Relaxed surfaces of PrNiSi2 (Cmcm)

Miller indices refer to the conventional cell with roughly a = 4.2 Å, b = 16.6 Å, c = 4.1 Å. A slab's termination, or an adsorbate's site, needn't be the most stable one. Unless it was free, the lattice is the bulk crystal's, which may come from another functional.

A (110) slab (6 Ni, 6 Pr and 12 Si atoms), relaxed in r2SCAN:
24
Lattice="4.0653 0 0 0 8.4928 0 0 0 26.8311" pbc="T T F"
Pr 1.016 6.621 7.9
Si 3.049 4.449 8.394
Ni 1.016 3.441 8.74
Si 1.016 1.145 8.977
Si 3.049 8.352 9.476
Ni 3.049 6.132 10.121
Si 1.016 5.007 10.421
Pr 3.049 2.693 10.949
Pr 1.016 7.826 11.813
Si 3.049 5.538 12.404
Ni 1.016 4.439 12.681
Si 1.016 2.197 13.241
Si 3.049 0.879 13.59
Ni 3.049 7.13 14.15
Si 1.016 6.031 14.427
Pr 3.049 3.743 15.019
Pr 1.016 0.384 15.883
Si 3.049 6.562 16.41
Ni 1.016 5.438 16.71
Si 1.016 3.217 17.355
Si 3.049 1.931 17.854
Ni 3.049 8.128 18.091
Si 1.016 7.12 18.437
Pr 3.049 4.948 18.931

A (131) slab (8 Ni, 8 Pr and 16 Si atoms), relaxed in r2SCAN:
32
Lattice="5.8262 0 0 1.3418 9.3196 0 0 0 24.8014" pbc="T T F"
Ni 5.162 4.092 8.225
Si 6.561 8.113 8.259
Pr 2.19 5.343 8.358
Si 0.972 2.538 8.668
Si 3.559 2.544 8.665
Pr 3.602 9.102 8.681
Si 5.104 6.314 8.77
Ni 5.183 0.927 9.172
Ni 2.282 2.922 10.535
Si 3.687 6.863 10.759
Pr 5.192 4.024 10.97
Si 0.786 1.257 11.054
Si 3.834 1.268 11.054
Pr 6.595 7.802 11.298
Si 2.273 4.988 11.441
Ni 3.697 8.963 11.822
Ni 5.271 1.486 12.98
Si 0.87 5.462 13.361
Pr 2.374 2.648 13.503
Si 2.357 9.193 13.747
Si 5.134 9.182 13.748
Pr 3.777 6.426 13.831
Si 5.282 3.587 14.042
Ni 6.687 7.527 14.266
Ni 2.444 0.204 15.63
Si 3.865 4.136 16.032
Pr 5.367 1.347 16.12
Si 2.171 7.911 16.134
Si 5.41 7.906 16.137
Pr 0.952 5.106 16.444
Si 2.408 2.337 16.543
Ni 3.807 6.357 16.577

A (001) slab (6 Ni, 6 Pr and 12 Si atoms), relaxed in r2SCAN:
24
Lattice="4.1735 0 0 2.0867 8.2325 0 0 0 25.7232" pbc="T T F"
Pr 2.087 6.435 7.719
Si 2.087 0.611 7.813
Ni 2.087 2.97 7.843
Si 4.173 4.086 7.755
Pr 4.173 1.737 9.783
Si 2.087 4.128 9.779
Ni 4.173 5.241 9.805
Si 4.173 7.549 9.788
Si 2.087 0.667 11.849
Ni 2.087 2.994 11.81
Pr 2.087 6.452 11.847
Si 4.173 4.122 11.856
Pr 4.173 1.78 13.876
Si 2.087 4.11 13.867
Ni 4.173 5.239 13.913
Si 4.173 7.566 13.875
Si 2.087 0.684 15.935
Ni 2.087 2.992 15.919
Si 4.173 4.104 15.944
Pr 2.087 6.496 15.94
Ni 4.173 5.262 17.88
Si 4.173 7.621 17.911
Pr 4.173 1.798 18.004
Si 2.087 4.147 17.968

A (111) slab (16 Ni, 16 Pr and 32 Si atoms), relaxed in r2SCAN:
64
Lattice="8.4928 0 0 2.0509 11.4705 0 0 0 27.0305" pbc="T T F"
Si 3.872 1.639 8.097
Si 4.338 4.093 8.105
Si 0.119 0.557 8.73
Si 9.626 6.391 8.659
Pr 1.514 3.361 8.754
Pr 2.857 9.004 8.814
Ni 2.33 0.324 9.077
Ni 3.306 5.864 9.054
Pr 6.765 5.371 9.539
Pr 7.799 11.127 9.511
Ni 5.252 2.662 9.596
Si 8.375 8.082 9.701
Ni 6.11 8.401 9.753
Si 7.41 2.258 9.858
Si 3.974 4.291 10.646
Si 4.466 7.084 10.606
Si 5.019 10.18 10.588
Si 3.5 1.523 10.658
Si 9.69 9.24 11.418
Si 8.652 3.511 11.513
Pr 0.704 0.463 11.738
Pr 1.704 6.186 11.689
Ni 3.432 8.831 11.816
Ni 2.385 3.11 11.884
Ni 5.058 5.544 12.277
Ni 6.097 11.343 12.263
Pr 5.773 2.498 12.538
Pr 6.785 8.235 12.472
Si 8.353 10.926 12.627
Si 7.316 5.189 12.65
Si 3.995 7.238 13.469
Si 4.501 10.045 13.477
Si 2.966 1.51 13.553
Si 3.472 4.316 13.562
Si 7.608 0.628 14.404
Si 8.644 6.365 14.38
Pr 1.695 9.057 14.493
Pr 0.682 3.319 14.558
Ni 1.37 0.211 14.767
Ni 2.41 6.01 14.754
Ni 5.083 8.444 15.147
Ni 4.036 2.723 15.215
Pr 5.763 5.368 15.342
Pr 6.763 11.091 15.292
Si 7.309 8.043 15.517
Si 6.27 2.315 15.613
Si 2.449 1.374 16.442
Si 3.002 4.47 16.424
Si 3.493 7.264 16.384
Si 3.967 10.032 16.372
Si 8.55 9.296 17.172
Ni 1.358 3.153 17.277
Si 7.585 3.472 17.33
Ni 2.215 8.893 17.435
Pr 8.162 0.427 17.52
Pr 9.196 6.183 17.492
Ni 4.161 5.69 17.976
Ni 5.138 11.23 17.953
Pr 4.611 2.551 18.217
Pr 5.954 8.194 18.276
Si 7.348 10.998 18.3
Si 6.334 5.164 18.372
Si 3.13 7.461 18.926
Si 3.595 9.915 18.933

A (100) slab (10 Ni, 10 Pr and 20 Si atoms), relaxed in r2SCAN:
40
Lattice="4.0653 0 0 0 16.465 0 0 0 23.9069" pbc="T T F"
Si 1.016 7.559 7.659
Si 3.049 8.906 7.659
Pr 1.016 1.957 7.808
Si 3.049 4.186 7.819
Si 1.016 12.279 7.819
Pr 3.049 14.508 7.808
Ni 1.016 5.253 7.922
Ni 3.049 11.212 7.922
Si 3.049 0.667 9.764
Si 1.016 15.798 9.764
Ni 3.049 2.964 9.887
Si 1.016 4.108 9.92
Pr 3.049 6.498 9.858
Pr 1.016 9.967 9.858
Si 3.049 12.357 9.92
Ni 1.016 13.501 9.887
Pr 1.016 1.703 11.953
Si 3.049 4.088 11.953
Ni 1.016 5.25 11.953
Si 1.016 7.556 11.953
Si 3.049 8.909 11.953
Ni 3.049 11.215 11.953
Si 1.016 12.377 11.953
Pr 3.049 14.762 11.953
Ni 3.049 2.964 14.019
Si 1.016 4.108 13.987
Pr 3.049 6.498 14.049
Pr 1.016 9.967 14.049
Si 3.049 12.357 13.987
Ni 1.016 13.501 14.019
Si 3.049 0.667 14.143
Si 1.016 15.798 14.143
Ni 1.016 5.253 15.984
Ni 3.049 11.212 15.984
Pr 1.016 1.957 16.099
Si 3.049 4.186 16.088
Si 1.016 12.279 16.088
Pr 3.049 14.508 16.099
Si 1.016 7.559 16.248
Si 3.049 8.906 16.248

A (101) slab (14 Ni, 14 Pr and 28 Si atoms), relaxed in r2SCAN:
56
Lattice="5.8262 0 0 0 16.465 0 0 0 27.2083" pbc="T T F"
Si 3.64 12.389 8.2
Pr 2.183 10.017 9.197
Pr 5.171 14.711 9.195
Si 5.092 8.939 9.324
Ni 5.13 11.191 9.344
Si 2.216 15.79 9.316
Ni 2.159 13.545 9.366
Si 2.153 4.142 9.656
Si 3.637 0.653 10.618
Si 0.736 7.592 10.621
Pr 0.692 1.763 10.66
Pr 3.687 6.48 10.676
Si 3.629 12.347 10.711
Si 0.711 12.362 10.682
Ni 3.605 2.918 10.797
Ni 0.689 5.341 10.791
Si 5.049 4.122 12.103
Si 2.134 8.916 12.113
Ni 2.138 11.23 12.132
Ni 5.028 13.472 12.141
Si 5.059 15.775 12.117
Si 2.112 4.116 12.164
Pr 5.045 10.001 12.194
Pr 2.147 14.702 12.188
Si 0.62 0.686 13.61
Pr 3.533 1.754 13.596
Ni 0.635 2.997 13.605
Ni 3.543 5.236 13.604
Pr 0.645 6.478 13.613
Si 3.558 7.547 13.598
Si 0.635 12.349 13.586
Si 3.543 12.349 13.623
Si 2.067 4.116 15.045
Pr 2.031 9.996 15.02
Pr 4.96 14.696 15.014
Si 4.955 4.11 15.105
Si 4.946 8.923 15.091
Ni 4.977 11.226 15.067
Ni 2.04 13.467 15.076
Si 2.044 15.782 15.096
Ni 3.49 2.892 16.417
Ni 0.574 5.315 16.411
Pr 0.492 1.752 16.533
Pr 3.487 6.469 16.548
Si 3.468 12.336 16.527
Si 0.55 12.35 16.498
Si 3.442 0.641 16.587
Si 0.541 7.58 16.591
Si 2.026 4.09 17.552
Ni 2.019 11.152 17.842
Si 1.963 8.907 17.892
Ni 4.875 13.506 17.865
Si 4.913 15.759 17.884
Pr 4.833 9.986 18.013
Pr 1.996 14.68 18.011
Si 0.539 12.309 19.009

A (150) slab (8 Ni, 8 Pr and 16 Si atoms), relaxed in r2SCAN:
32
Lattice="4.0653 0 0 0 13.2904 0 0 0 24.6091" pbc="T T F"
Si 1.016 5.29 7.886
Si 3.049 10.781 7.98
Pr 3.049 7.633 8.303
Ni 3.049 13.054 8.406
Pr 1.016 2.114 8.56
Ni 1.016 10.022 8.713
Si 3.049 4.484 8.94
Si 1.016 12.304 8.939
Si 3.049 0.771 10.44
Si 1.016 8.578 10.432
Ni 3.049 3.084 10.802
Pr 3.049 10.916 11.032
Pr 1.016 5.433 11.084
Ni 1.016 0.012 11.236
Si 3.049 7.733 11.5
Si 1.016 2.33 11.635
Si 3.049 4.037 12.975
Si 1.016 11.925 13.109
Ni 3.049 6.356 13.374
Pr 3.049 0.935 13.525
Pr 1.016 8.742 13.577
Ni 1.016 3.284 13.808
Si 1.016 5.597 14.169
Si 3.049 11.081 14.177
Si 1.016 1.884 15.669
Si 3.049 7.354 15.67
Ni 3.049 9.637 15.896
Pr 3.049 4.254 16.049
Ni 1.016 6.604 16.203
Pr 1.016 12.025 16.306
Si 1.016 8.877 16.629
Si 3.049 1.078 16.723

A (131) slab (8 Ni, 8 Pr and 16 Si atoms), relaxed in RPBE:
32
Lattice="5.8867 0 0 1.3595 9.4155 0 0 0 24.8944" pbc="T T F"
Ni 5.212 4.127 8.194
Si 6.637 8.189 8.256
Pr 2.217 5.414 8.399
Si 1.001 2.566 8.636
Si 3.57 2.57 8.629
Pr 3.645 9.189 8.714
Si 5.157 6.381 8.775
Ni 5.233 0.947 9.149
Ni 2.305 2.948 10.561
Si 3.734 6.922 10.796
Pr 5.245 4.068 10.994
Si 0.781 1.264 11.078
Si 3.882 1.279 11.081
Pr 6.666 7.877 11.33
Si 2.299 5.042 11.481
Ni 3.736 9.053 11.861
Ni 5.319 1.503 13.033
Si 0.869 5.513 13.413
Pr 2.388 2.678 13.565
Si 2.387 9.291 13.816
Si 5.173 9.277 13.813
Pr 3.809 6.488 13.9
Si 5.321 3.634 14.099
Ni 6.75 7.608 14.333
Ni 2.462 0.193 15.745
Si 3.898 4.174 16.119
Pr 5.41 1.366 16.18
Si 2.167 7.99 16.258
Si 5.485 7.985 16.266
Pr 0.951 5.141 16.495
Si 2.417 2.366 16.639
Ni 3.843 6.429 16.701

A (131) slab with H added as an adsorbate (1 H, 16 Ni, 16 Pr and 32 Si atoms), relaxed in RPBE with the first 32 atoms held:
65
Lattice="-4.5272 9.4155 0 -11.7733 0 0 0 0 24.8944" pbc="T T F"
Ni -12.448 4.127 6.944
Ni -6.562 4.127 6.944
Si -11.023 8.189 7.006
Si -5.136 8.189 7.006
Pr -9.557 5.414 7.149
Pr -3.67 5.414 7.149
Si -10.773 2.566 7.386
Si -8.204 2.57 7.379
Si -4.886 2.566 7.386
Si -2.317 2.57 7.379
Si -12.503 6.381 7.525
Si -6.617 6.381 7.525
Pr -14.015 9.189 7.464
Pr -8.129 9.189 7.464
Ni -6.54 0.947 7.899
Ni -0.654 0.947 7.899
Ni -9.469 2.948 9.311
Ni -3.582 2.948 9.311
Si -13.926 6.922 9.546
Si -8.04 6.922 9.546
Pr -12.415 4.068 9.744
Pr -6.528 4.068 9.744
Si -10.992 1.264 9.828
Si -7.892 1.279 9.831
Si -5.105 1.264 9.828
Si -2.005 1.279 9.831
Pr -10.994 7.877 10.08
Pr -5.107 7.877 10.08
Si -9.474 5.042 10.231
Si -3.588 5.042 10.231
Ni -13.924 9.053 10.611
Ni -8.037 9.053 10.611
Ni -12.341 1.495 11.786
Ni -6.457 1.497 11.785
Si -10.906 5.509 12.164
Si -5.013 5.513 12.157
Pr -9.388 2.683 12.32
Pr -3.511 2.679 12.318
Si -15.263 9.287 12.569
Si -12.489 9.275 12.563
Si -9.391 9.28 12.558
Si -6.605 9.276 12.573
Pr -13.85 6.483 12.651
Pr -7.964 6.487 12.652
Si -12.352 3.619 12.863
Si -6.446 3.63 12.851
Ni -10.917 7.602 13.083
Ni -5.017 7.61 13.075
Ni -9.301 0.191 14.502
Ni -3.44 0.15 14.512
Pr -12.227 1.358 14.949
Pr -6.374 1.377 14.928
Si -13.735 4.203 14.893
Si -7.871 4.181 14.882
Si -15.49 7.985 15.011
Si -12.168 7.984 15.033
Si -9.633 7.979 15.02
Si -6.265 7.976 15.01
Pr -10.816 5.137 15.244
Pr -4.93 5.138 15.203
Si -3.39 2.296 15.335
Si -9.353 2.367 15.391
Ni -13.813 6.439 15.475
Ni -7.926 6.449 15.456
H -4.465 2.873 16.369

A (131) slab with H added as an adsorbate (1 H, 16 Ni, 16 Pr and 32 Si atoms), relaxed in RPBE with the first 32 atoms held:
65
Lattice="-4.5272 9.4155 0 -11.7733 0 0 0 0 24.8944" pbc="T T F"
Ni -12.448 4.127 6.944
Ni -6.562 4.127 6.944
Si -11.023 8.189 7.006
Si -5.136 8.189 7.006
Pr -9.557 5.414 7.149
Pr -3.67 5.414 7.149
Si -10.773 2.566 7.386
Si -8.204 2.57 7.379
Si -4.886 2.566 7.386
Si -2.317 2.57 7.379
Si -12.503 6.381 7.525
Si -6.617 6.381 7.525
Pr -14.015 9.189 7.464
Pr -8.129 9.189 7.464
Ni -6.54 0.947 7.899
Ni -0.654 0.947 7.899
Ni -9.469 2.948 9.311
Ni -3.582 2.948 9.311
Si -13.926 6.922 9.546
Si -8.04 6.922 9.546
Pr -12.415 4.068 9.744
Pr -6.528 4.068 9.744
Si -10.992 1.264 9.828
Si -7.892 1.279 9.831
Si -5.105 1.264 9.828
Si -2.005 1.279 9.831
Pr -10.994 7.877 10.08
Pr -5.107 7.877 10.08
Si -9.474 5.042 10.231
Si -3.588 5.042 10.231
Ni -13.924 9.053 10.611
Ni -8.037 9.053 10.611
Ni -12.326 1.521 11.775
Ni -6.45 1.49 11.782
Si -10.893 5.519 12.167
Si -5.016 5.507 12.17
Pr -9.385 2.662 12.313
Pr -3.486 2.684 12.316
Si -6.597 9.292 12.512
Pr -7.959 6.482 12.637
Si -15.298 9.272 12.579
Si -12.478 9.262 12.572
Si -9.365 9.289 12.562
Pr -13.849 6.489 12.653
Si -6.443 3.612 12.842
Si -12.325 3.645 12.858
Ni -10.875 7.609 13.111
Ni -5.068 7.587 13.151
Ni -9.309 0.155 14.506
Ni -3.414 0.227 14.471
Si -7.871 4.14 14.83
Pr -6.342 1.339 14.926
Pr -12.249 1.367 14.93
Si -13.74 4.18 14.896
Si -15.504 7.978 15.039
Si -12.143 7.968 15.021
Si -9.52 7.968 15.039
Si -6.341 8.042 15.042
Pr -10.781 5.146 15.245
Pr -4.933 5.121 15.243
Si -9.341 2.335 15.383
Si -3.465 2.382 15.381
Ni -13.803 6.443 15.466
Ni -7.859 6.353 15.547
H -6.526 6.856 16.341

A (131) slab with H added as an adsorbate (1 H, 16 Ni, 16 Pr and 32 Si atoms), relaxed in RPBE with the first 32 atoms held:
65
Lattice="-4.5272 9.4155 0 -11.7733 0 0 0 0 24.8944" pbc="T T F"
Ni -12.448 4.127 6.944
Ni -6.562 4.127 6.944
Si -11.023 8.189 7.006
Si -5.136 8.189 7.006
Pr -9.557 5.414 7.149
Pr -3.67 5.414 7.149
Si -10.773 2.566 7.386
Si -8.204 2.57 7.379
Si -4.886 2.566 7.386
Si -2.317 2.57 7.379
Si -12.503 6.381 7.525
Si -6.617 6.381 7.525
Pr -14.015 9.189 7.464
Pr -8.129 9.189 7.464
Ni -6.54 0.947 7.899
Ni -0.654 0.947 7.899
Ni -9.469 2.948 9.311
Ni -3.582 2.948 9.311
Si -13.926 6.922 9.546
Si -8.04 6.922 9.546
Pr -12.415 4.068 9.744
Pr -6.528 4.068 9.744
Si -10.992 1.264 9.828
Si -7.892 1.279 9.831
Si -5.105 1.264 9.828
Si -2.005 1.279 9.831
Pr -10.994 7.877 10.08
Pr -5.107 7.877 10.08
Si -9.474 5.042 10.231
Si -3.588 5.042 10.231
Ni -13.924 9.053 10.611
Ni -8.037 9.053 10.611
Ni -12.351 1.506 11.779
Ni -6.448 1.498 11.792
Si -10.902 5.505 12.156
Si -5.015 5.517 12.161
Pr -9.373 2.664 12.342
Pr -3.493 2.677 12.319
Si -15.301 9.277 12.533
Pr -13.852 6.486 12.645
Pr -7.968 6.479 12.635
Si -12.472 9.264 12.558
Si -9.39 9.287 12.576
Si -6.608 9.277 12.57
Si -6.437 3.627 12.848
Si -12.321 3.631 12.863
Ni -10.904 7.591 13.074
Ni -5.043 7.604 13.088
Ni -9.347 0.137 14.441
Ni -3.437 0.201 14.504
Si -7.876 4.215 14.798
Pr -12.264 1.357 14.923
Si -13.76 4.185 14.889
Pr -6.381 1.385 14.977
Si -15.512 7.977 15.007
Si -12.165 7.985 14.999
Si -9.608 7.992 14.998
Si -6.302 7.988 15.026
Pr -10.816 5.147 15.234
Pr -4.947 5.14 15.244
Si -3.476 2.375 15.389
Si -9.308 2.288 15.515
Ni -13.814 6.45 15.456
Ni -7.935 6.44 15.461
H -8.327 1.965 16.676

A (131) slab with S added as an adsorbate (16 Ni, 16 Pr, 1 S and 32 Si atoms), relaxed in RPBE with the first 32 atoms held:
65
Lattice="-4.5272 9.4155 0 -11.7733 0 0 0 0 24.8944" pbc="T T F"
Ni -12.448 4.127 6.944
Ni -6.562 4.127 6.944
Si -11.023 8.189 7.006
Si -5.136 8.189 7.006
Pr -9.557 5.414 7.149
Pr -3.67 5.414 7.149
Si -10.773 2.566 7.386
Si -8.204 2.57 7.379
Si -4.886 2.566 7.386
Si -2.317 2.57 7.379
Si -12.503 6.381 7.525
Si -6.617 6.381 7.525
Pr -14.015 9.189 7.464
Pr -8.129 9.189 7.464
Ni -6.54 0.947 7.899
Ni -0.654 0.947 7.899
Ni -9.469 2.948 9.311
Ni -3.582 2.948 9.311
Si -13.926 6.922 9.546
Si -8.04 6.922 9.546
Pr -12.415 4.068 9.744
Pr -6.528 4.068 9.744
Si -10.992 1.264 9.828
Si -7.892 1.279 9.831
Si -5.105 1.264 9.828
Si -2.005 1.279 9.831
Pr -10.994 7.877 10.08
Pr -5.107 7.877 10.08
Si -9.474 5.042 10.231
Si -3.588 5.042 10.231
Ni -13.924 9.053 10.611
Ni -8.037 9.053 10.611
Ni -12.341 1.505 11.788
Ni -6.447 1.496 11.778
Si -10.893 5.517 12.164
Si -5.015 5.513 12.158
Pr -9.396 2.669 12.34
Pr -3.488 2.687 12.309
Pr -13.847 6.5 12.634
Pr -7.959 6.479 12.644
Si -15.294 9.285 12.569
Si -12.477 9.277 12.554
Si -9.361 9.296 12.566
Si -6.592 9.283 12.569
Si -6.464 3.62 12.845
Si -12.314 3.622 12.88
Ni -10.882 7.619 13.071
Ni -5.04 7.597 13.073
Ni -9.306 0.121 14.495
Ni -3.401 0.23 14.493
Si -13.799 4.23 14.818
Pr -6.308 1.349 14.925
Si -7.824 4.173 14.858
Pr -12.241 1.413 15.045
Si -15.537 7.99 14.992
Si -12.126 7.982 14.996
Si -9.561 7.992 15.003
Si -6.305 7.995 15.016
Pr -4.938 5.154 15.248
Pr -10.812 5.108 15.293
Si -9.232 2.24 15.414
Si -3.46 2.407 15.377
Ni -13.813 6.492 15.431
Ni -7.92 6.403 15.456
S -10.558 2.821 17.03

A (131) slab with S added as an adsorbate (16 Ni, 16 Pr, 1 S and 32 Si atoms), relaxed in RPBE with the first 32 atoms held:
65
Lattice="-4.5272 9.4155 0 -11.7733 0 0 0 0 24.8944" pbc="T T F"
Ni -12.448 4.127 6.944
Ni -6.562 4.127 6.944
Si -11.023 8.189 7.006
Si -5.136 8.189 7.006
Pr -9.557 5.414 7.149
Pr -3.67 5.414 7.149
Si -10.773 2.566 7.386
Si -8.204 2.57 7.379
Si -4.886 2.566 7.386
Si -2.317 2.57 7.379
Si -12.503 6.381 7.525
Si -6.617 6.381 7.525
Pr -14.015 9.189 7.464
Pr -8.129 9.189 7.464
Ni -6.54 0.947 7.899
Ni -0.654 0.947 7.899
Ni -9.469 2.948 9.311
Ni -3.582 2.948 9.311
Si -13.926 6.922 9.546
Si -8.04 6.922 9.546
Pr -12.415 4.068 9.744
Pr -6.528 4.068 9.744
Si -10.992 1.264 9.828
Si -7.892 1.279 9.831
Si -5.105 1.264 9.828
Si -2.005 1.279 9.831
Pr -10.994 7.877 10.08
Pr -5.107 7.877 10.08
Si -9.474 5.042 10.231
Si -3.588 5.042 10.231
Ni -13.924 9.053 10.611
Ni -8.037 9.053 10.611
Ni -12.341 1.503 11.77
Ni -6.447 1.515 11.767
Si -10.903 5.512 12.168
Si -5.008 5.534 12.194
Pr -9.377 2.675 12.308
Pr -3.495 2.674 12.31
Si -15.284 9.297 12.542
Si -12.466 9.27 12.523
Si -9.401 9.277 12.541
Si -6.588 9.285 12.546
Pr -13.839 6.473 12.647
Pr -7.966 6.479 12.647
Si -12.323 3.611 12.839
Si -6.438 3.629 12.855
Ni -10.913 7.603 13.123
Ni -5.014 7.628 13.241
Ni -9.287 0.214 14.421
Ni -3.449 0.2 14.444
Pr -6.373 1.329 14.911
Si -7.871 4.112 14.857
Si -1.974 4.092 14.853
Pr -12.256 1.291 14.95
Si -15.29 7.925 15.002
Si -6.455 7.922 15.021
Si -9.584 7.974 15.042
Si -12.211 7.973 15.05
Pr -10.82 5.102 15.261
Pr -4.922 5.174 15.296
Si -9.371 2.337 15.385
Si -3.483 2.336 15.38
Ni -13.728 6.299 15.443
Ni -8.006 6.322 15.44
S -4.978 8.291 16.733
